Relaxed crystal structures

Pd9In2Sn (P4/mmm), relaxed in r2SCAN:
{"group": "P4/mmm", "cell": {"a": 3.998, "c": 12.01}, "sites": [["Sn", "1a", 0, 0, 0], ["In", "2g", 0, 0, 0.3341], ["Pd", "1c", 0.5, 0.5, 0], ["Pd", "2h", 0.5, 0.5, 0.3322], ["Pd", "4i", 0, 0.5, 0.1653], ["Pd", "2e", 0, 0.5, 0.5]]}

Pd4Pt5In2Sn (P4/mmm), relaxed in r2SCAN:
{"group": "P4/mmm", "cell": {"a": 4.011, "c": 12.014}, "sites": [["Sn", "1a", 0, 0, 0], ["In", "2g", 0, 0, 0.3313], ["Pt", "1c", 0.5, 0.5, 0], ["Pt", "2h", 0.5, 0.5, 0.3334], ["Pd", "4i", 0, 0.5, 0.166], ["Pt", "2e", 0, 0.5, 0.5]]}

Pd10Pt12Cu5 (F-43m), relaxed in PBEsol:
{"group": "F-43m", "cell": {"a": 11.545}, "sites": [["Cu", "4a", 0, 0, 0], ["Cu", "16e", 0.3311, 0.3311, 0.3311], ["Pd", "16e", 0.6663, 0.6663, 0.6663], ["Pd", "24f", 0.3338, 0, 0], ["Pt", "48h", 0.1673, 0.1673, 0.0032]]}

Pd8Pt11Zn5 (P4/mmm), relaxed in PBEsol:
{"group": "P4/mmm", "cell": {"a": 5.493, "c": 11.505}, "sites": [["Zn", "1a", 0, 0, 0], ["Pt", "1c", 0.5, 0.5, 0], ["Pt", "2f", 0, 0.5, 0], ["Pd", "8r", 0.2492, 0.2492, 0.169], ["Zn", "4i", 0, 0.5, 0.3326], ["Pt", "2g", 0, 0, 0.3339], ["Pt", "2h", 0.5, 0.5, 0.3338], ["Pt", "4k", 0.2501, 0.2501, 0.5]]}

Pd8Pt11Zn5 (P4/mmm), relaxed in r2SCAN:
{"group": "P4/mmm", "cell": {"a": 5.526, "c": 11.582}, "sites": [["Zn", "1a", 0, 0, 0], ["Pt", "1c", 0.5, 0.5, 0], ["Pt", "2f", 0, 0.5, 0], ["Pd", "8r", 0.2491, 0.2491, 0.1696], ["Zn", "4i", 0, 0.5, 0.333], ["Pt", "2g", 0, 0, 0.3342], ["Pt", "2h", 0.5, 0.5, 0.3343], ["Pt", "4k", 0.2501, 0.2501, 0.5]]}

Mg5Pd8Pt11 (P4/mmm), relaxed in r2SCAN:
{"group": "P4/mmm", "cell": {"a": 5.563, "c": 11.756}, "sites": [["Mg", "1a", 0, 0, 0], ["Pt", "1c", 0.5, 0.5, 0], ["Pt", "2f", 0, 0.5, 0], ["Pd", "8r", 0.2506, 0.2506, 0.168], ["Mg", "4i", 0, 0.5, 0.3344], ["Pt", "2g", 0, 0, 0.3327], ["Pt", "2h", 0.5, 0.5, 0.3349], ["Pt", "4k", 0.2497, 0.2497, 0.5]]}

Pd8Pt11Zn5 (P4/mmm), relaxed in r2SCAN:
{"group": "P4/mmm", "cell": {"a": 3.922, "c": 22.902}, "sites": [["Zn", "1a", 0, 0, 0], ["Zn", "1c", 0.5, 0.5, 0], ["Pd", "4i", 0, 0.5, 0.0748], ["Pt", "2g", 0, 0, 0.1623], ["Pt", "2h", 0.5, 0.5, 0.1638], ["Pd", "4i", 0, 0.5, 0.2495], ["Zn", "2g", 0, 0, 0.331], ["Pt", "2h", 0.5, 0.5, 0.3319], ["Pt", "4i", 0, 0.5, 0.4157], ["Zn", "1b", 0, 0, 0.5], ["Pt", "1d", 0.5, 0.5, 0.5]]}
